Relaxed point defects in In2AlSb3 (I-4m2)

Each is one defect in a periodic cell, named by the atoms that it adds and removes. Nearby atoms may have rearranged, and its site needn't be the most stable one. Unless it was free, the lattice is the bulk crystal's, which may come from another functional.

One interstitial Ni atom (Al9In18NiSb27, charge +2), loosely relaxed in HSE06:
55
Lattice="13.5564 0 0 0 13.5564 0 6.7782 6.7782 9.607" pbc="T T T"
Al 9.005 9.117 0.025
Al 8.956 13.463 0.001
Ni 10.27 11.353 0.667
Sb 2.273 4.497 1.438
Sb 6.786 4.504 1.449
Sb 11.311 4.505 1.443
Sb 11.359 9.077 1.435
Sb 11.363 13.516 1.43
Sb 2.274 9.015 1.455
Sb 6.77 9.047 1.466
Sb 2.269 13.534 1.459
Sb 6.744 13.523 1.483
In 2.246 2.245 3.106
In 6.75 2.243 3.113
In 2.245 6.74 3.107
In 6.758 6.757 3.105
In 2.225 11.264 3.116
In 11.229 2.243 3.152
In 11.221 6.724 3.161
In 6.687 11.269 3.164
In 11.221 11.228 3.257
Sb 4.511 6.782 4.758
Sb 8.992 6.819 4.805
Sb 13.557 6.806 4.779
Sb 4.447 11.283 4.832
Sb 8.948 11.314 4.836
Sb 13.564 11.318 4.821
Sb 4.503 15.776 4.765
Sb 8.993 15.81 4.798
Sb 13.55 15.785 4.761
In 4.563 4.497 6.36
In 13.402 18.038 6.398
In 9.031 18.079 6.422
In 9.003 9.05 6.487
In 13.521 9.015 6.485
In 18.033 8.995 6.457
In 18.026 13.546 6.467
In 9 13.568 6.484
In 13.529 13.569 6.491
Sb 15.833 18.088 8.005
Sb 6.737 9.062 8.132
Sb 11.27 9.073 8.144
Sb 6.737 13.573 8.132
Sb 11.268 13.587 8.138
Sb 6.776 18.091 8.092
Sb 15.817 9.018 8.175
Sb 15.802 13.62 8.172
Sb 11.253 18.109 8.159
Al 6.834 6.778 9.545
Al 11.289 6.817 9.599
Al 6.792 11.313 9.596
Al 11.307 11.328 9.596
Al 15.814 11.312 9.604
Al 6.832 15.839 9.557
Al 11.295 15.831 9.598

One interstitial Ni atom (Al9In18NiSb27, charge +1, atomic moments summing to 0.9 μB), loosely relaxed in HSE06:
55
Lattice="13.5564 0 0 0 13.5564 0 6.7782 6.7782 9.607" pbc="T T T"
Al 0.046 0.035 0.012
Al 0.046 4.548 0.013
Al 4.562 4.542 0.021
Al 9.088 4.55 0.021
Al 0.058 9.061 0.015
Al 9.099 9.066 0.022
Ni 7.902 11.288 0.67
Sb 2.304 4.5 1.469
Sb 6.828 4.493 1.475
Sb 11.342 4.504 1.468
Sb 2.304 9.013 1.485
Sb 6.784 8.995 1.491
Sb 11.353 9.037 1.467
Sb 2.293 13.531 1.478
Sb 6.796 13.543 1.477
Sb 11.351 13.523 1.477
In 2.264 2.244 3.133
In 11.315 2.238 3.127
In 2.278 6.747 3.146
In 11.322 6.768 3.123
In 2.25 11.273 3.149
In 6.829 2.268 3.204
In 6.839 6.711 3.211
In 11.323 11.274 3.167
In 6.763 11.238 3.29
Sb 4.54 6.787 4.813
Sb 9.1 6.79 4.832
Sb 13.571 6.787 4.793
Sb 9.078 11.299 4.846
Sb 13.569 11.285 4.834
Sb 4.527 15.773 4.797
Sb 9.09 15.808 4.83
Sb 13.568 15.782 4.793
Sb 4.477 11.293 4.858
In 4.663 18.048 6.412
In 13.504 18.06 6.404
In 9.041 9.041 6.503
In 13.547 9.015 6.488
In 18.073 9.018 6.51
In 13.547 13.549 6.484
In 9.041 13.556 6.502
In 18.077 13.556 6.515
In 9.057 18.076 6.469
Sb 15.846 18.131 8.001
Sb 11.31 18.097 8.149
Sb 6.781 9.067 8.165
Sb 11.3 9.059 8.173
Sb 15.803 9.061 8.168
Sb 6.785 13.586 8.168
Sb 11.302 13.577 8.17
Sb 15.802 13.595 8.168
Sb 6.821 18.102 8.171
Al 11.307 6.791 9.604
Al 15.899 6.807 9.605
Al 11.313 15.847 9.604

One interstitial Ni atom (Al9In18NiSb27), relaxed in HSE06:
55
Lattice="13.5564 0 0 0 13.5564 0 6.7782 6.7782 9.607" pbc="T T T"
Al 0.041 0.033 0.02
Al 4.523 0.014 0
Al 0.046 4.548 0.01
Al 9.078 4.539 0.012
Al 4.569 4.55 0.027
Al 0.063 9.059 0.021
Al 4.543 9.084 0
Al 9.109 9.157 0.024
Al 9.08 13.467 0.037
Ni 7.997 11.28 0.713
Sb 6.8 9.042 1.446
Sb 2.304 4.503 1.475
Sb 6.828 4.5 1.49
Sb 11.341 4.494 1.469
Sb 2.31 9.021 1.485
Sb 11.364 9.033 1.471
Sb 2.288 13.53 1.483
Sb 6.773 13.51 1.455
Sb 11.348 13.502 1.477
In 2.283 2.243 3.149
In 11.317 2.217 3.125
In 11.325 6.765 3.124
In 2.296 6.754 3.156
In 6.833 6.779 3.158
In 2.264 11.273 3.172
In 6.791 11.268 3.206
In 11.331 11.262 3.182
In 6.821 15.774 3.161
Sb 4.562 6.789 4.808
Sb 9.085 6.804 4.812
Sb 13.575 6.785 4.791
Sb 4.522 11.285 4.841
Sb 9.065 11.304 4.835
Sb 4.547 15.79 4.807
Sb 9.077 15.809 4.814
Sb 13.569 15.783 4.792
Sb 13.583 11.278 4.862
In 4.613 18.064 6.441
In 13.511 18.06 6.408
In 9.036 9.05 6.494
In 13.563 9 6.514
In 18.045 9.02 6.509
In 18.044 13.549 6.504
In 9.035 13.559 6.493
In 13.56 13.554 6.502
In 9.037 18.084 6.454
Sb 15.817 18.102 8.007
Sb 11.291 18.104 8.131
Sb 15.805 9.006 8.212
Sb 6.773 9.064 8.161
Sb 11.291 9.066 8.174
Sb 6.773 13.587 8.159
Sb 11.292 13.587 8.171
Sb 15.802 13.625 8.207
Sb 6.808 18.1 8.17

One interstitial Ni atom (Al9In18NiSb27, charge -1, atomic moments summing to 0.5 μB), loosely relaxed in HSE06:
55
Lattice="13.5564 0 0 0 13.5564 0 6.7782 6.7782 9.607" pbc="T T T"
Al 0.075 4.545 0.021
Al 4.587 4.548 0.031
Al 9.098 4.555 0.007
Al 0.137 9.05 0.009
Al 4.571 9.067 0.033
Al 9.106 13.525 0.031
Al 4.558 13.56 0.032
Al 9.17 9.153 0.091
Ni 8.222 11.314 0.905
Sb 11.41 13.655 1.372
Sb 2.328 4.504 1.495
Sb 6.849 4.5 1.505
Sb 11.365 4.499 1.481
Sb 11.467 8.926 1.457
Sb 2.342 9.056 1.521
Sb 6.826 9.066 1.48
Sb 2.32 13.497 1.51
Sb 6.804 13.477 1.482
In 10.359 11.298 2.423
In 2.283 2.228 3.156
In 11.366 2.243 3.166
In 11.39 6.732 3.184
In 2.293 6.769 3.167
In 6.839 6.79 3.167
In 6.828 15.762 3.165
In 6.777 11.261 3.306
In 15.632 11.276 3.285
Sb 13.191 11.281 4.649
Sb 4.571 6.794 4.828
Sb 9.108 6.786 4.82
Sb 4.435 11.291 4.84
Sb 13.6 15.743 4.845
Sb 4.556 15.776 4.825
Sb 9.098 15.79 4.817
Sb 13.613 6.802 4.861
Sb 9.078 11.277 4.911
In 13.567 9.168 6.418
In 13.608 13.383 6.433
In 13.555 18.042 6.434
In 9.102 9.01 6.537
In 18.035 9.042 6.521
In 18.037 13.53 6.532
In 9.094 13.555 6.522
In 4.6 18.058 6.458
In 9.075 18.064 6.46
Sb 6.799 9.075 8.14
Sb 6.8 13.575 8.149
Sb 15.831 18.103 8.068
Sb 11.355 9.048 8.194
Sb 15.765 9.053 8.179
Sb 11.362 13.588 8.176
Sb 15.783 13.634 8.216
Sb 6.833 18.099 8.161
Sb 11.325 18.09 8.155
Al 6.903 6.827 9.596

One interstitial Ni atom (Al9In18NiSb27, charge +4), loosely relaxed in HSE06:
55
Lattice="13.5564 0 0 0 13.5564 0 6.7782 6.7782 9.607" pbc="T T T"
Al 4.543 0.042 0
Al 0.042 4.518 0.007
Al 4.535 4.537 0.009
Al 9.036 4.53 0.028
Al 4.522 9.045 0.011
Al 8.973 9.108 0.053
Al 8.997 13.511 0.055
Ni 10.364 11.285 0.58
Sb 11.335 4.503 1.447
Sb 11.376 9.066 1.413
Sb 11.397 13.516 1.392
Sb 2.293 4.505 1.466
Sb 6.793 4.506 1.469
Sb 2.285 9.019 1.481
Sb 6.758 9.051 1.507
Sb 2.312 13.537 1.473
Sb 6.776 13.527 1.501
In 2.267 2.24 3.114
In 6.768 2.243 3.122
In 2.248 6.736 3.129
In 6.746 6.746 3.124
In 2.233 11.266 3.128
In 11.237 6.723 3.215
In 6.681 11.28 3.181
In 11.247 15.812 3.213
In 11.21 11.286 3.273
Sb 4.512 6.798 4.79
Sb 8.986 6.817 4.82
Sb 13.57 6.816 4.795
Sb 8.949 11.323 4.844
Sb 13.573 11.3 4.816
Sb 4.528 15.778 4.777
Sb 9.002 15.808 4.827
Sb 13.597 15.782 4.792
Sb 4.455 11.295 4.854
In 4.568 18.043 6.366
In 9.041 18.077 6.44
In 13.379 18.066 6.403
In 9.032 9.044 6.488
In 13.528 9.019 6.502
In 18.051 9.003 6.481
In 18.041 13.55 6.481
In 9.026 13.559 6.5
In 13.515 13.554 6.508
Sb 15.838 18.106 8.014
Sb 6.772 9.065 8.138
Sb 6.758 13.552 8.142
Sb 6.78 18.085 8.119
Sb 15.827 9.026 8.164
Sb 11.288 9.075 8.156
Sb 11.28 13.582 8.17
Sb 15.822 13.612 8.172
Sb 11.258 18.107 8.192
Al 6.884 6.782 9.549
Al 6.864 15.811 9.552

One interstitial Ni atom (Al9In18NiSb27, charge -2), relaxed in HSE06:
55
Lattice="13.5564 0 0 0 13.5564 0 6.7782 6.7782 9.607" pbc="T T T"
Al 4.519 0.014 0.007
Al 0.073 4.546 0.014
Al 4.586 4.554 0.031
Al 0.129 9.043 0.015
Al 4.552 9.067 0.026
Al 9.139 13.438 0.098
Al 9.192 9.249 0.172
Ni 8.181 11.332 0.922
Sb 6.749 13.461 1.426
Sb 11.474 13.637 1.392
Sb 2.324 4.505 1.495
Sb 6.847 4.495 1.508
Sb 11.365 4.496 1.484
Sb 11.516 8.962 1.513
Sb 2.336 9.062 1.517
Sb 6.786 9.068 1.457
Sb 2.31 13.494 1.505
In 10.239 11.316 2.334
In 6.809 15.719 3.133
In 11.365 2.228 3.154
In 11.387 6.739 3.171
In 2.29 6.776 3.166
In 6.825 6.805 3.152
In 2.278 15.78 3.157
In 6.889 11.264 3.29
In 15.668 11.276 3.306
Sb 13.236 11.284 4.695
Sb 4.565 6.8 4.832
Sb 9.099 6.782 4.812
Sb 4.505 11.298 4.814
Sb 13.59 15.726 4.842
Sb 4.552 15.774 4.827
Sb 9.082 15.765 4.796
Sb 13.601 6.821 4.85
Sb 9.179 11.261 4.929
In 9.047 18.045 6.443
In 13.531 18.05 6.384
In 9.113 9.01 6.537
In 18.026 9.063 6.519
In 13.613 9.169 6.456
In 13.65 13.386 6.479
In 9.096 13.531 6.519
In 18.016 13.52 6.539
In 18.104 18.06 6.469
Sb 15.762 18.092 8.038
Sb 6.808 9.08 8.123
Sb 6.8 13.576 8.14
Sb 11.307 18.089 8.13
Sb 15.789 9.01 8.229
Sb 11.354 9.054 8.19
Sb 11.36 13.594 8.173
Sb 6.808 18.096 8.157
Sb 15.801 13.682 8.281
Al 6.911 6.839 9.581
Al 15.877 11.333 9.605

One interstitial Ni atom (Al9In18NiSb27, charge +3, atomic moments summing to 2.1 μB), relaxed in HSE06:
55
Lattice="13.5564 0 0 0 13.5564 0 6.7782 6.7782 9.607" pbc="T T T"
Al 9.024 4.54 0.008
Ni 10.308 11.315 0.626
Sb 11.307 4.504 1.434
Sb 11.337 9.024 1.439
Sb 11.358 13.554 1.443
Sb 2.275 4.502 1.455
Sb 6.781 4.502 1.456
Sb 2.276 9.017 1.462
Sb 6.773 9.04 1.457
Sb 2.293 13.532 1.46
Sb 6.786 13.526 1.451
In 2.243 2.234 3.106
In 6.74 2.233 3.102
In 2.234 6.745 3.118
In 6.73 6.761 3.102
In 2.245 11.265 3.116
In 6.706 11.279 3.138
In 11.233 2.282 3.194
In 11.224 6.708 3.197
In 11.301 11.256 3.312
Sb 4.5 6.792 4.779
Sb 8.968 6.801 4.802
Sb 13.536 6.806 4.771
Sb 4.489 11.292 4.823
Sb 8.974 11.308 4.82
Sb 13.602 11.297 4.841
Sb 4.508 15.791 4.776
Sb 8.981 15.809 4.807
Sb 13.553 15.776 4.769
In 13.365 4.5 6.377
In 4.519 18.058 6.39
In 9.001 18.076 6.435
In 9.004 9.036 6.47
In 13.526 9.007 6.499
In 18.052 9.011 6.456
In 9 13.556 6.474
In 13.507 13.561 6.495
In 18.044 13.55 6.45
Sb 15.739 18.101 7.976
Sb 6.755 9.058 8.146
Sb 11.267 9.068 8.144
Sb 15.815 9.061 8.138
Sb 6.749 13.573 8.146
Sb 15.807 13.582 8.133
Sb 6.744 18.096 8.116
Sb 11.263 13.583 8.157
Sb 11.225 18.105 8.153
Al 6.842 6.779 9.571
Al 11.305 6.807 9.593
Al 15.782 6.774 9.568
Al 6.794 11.306 9.6
Al 11.295 11.314 9.598
Al 6.825 15.837 9.569
Al 11.293 15.837 9.598
Al 15.767 15.849 9.573
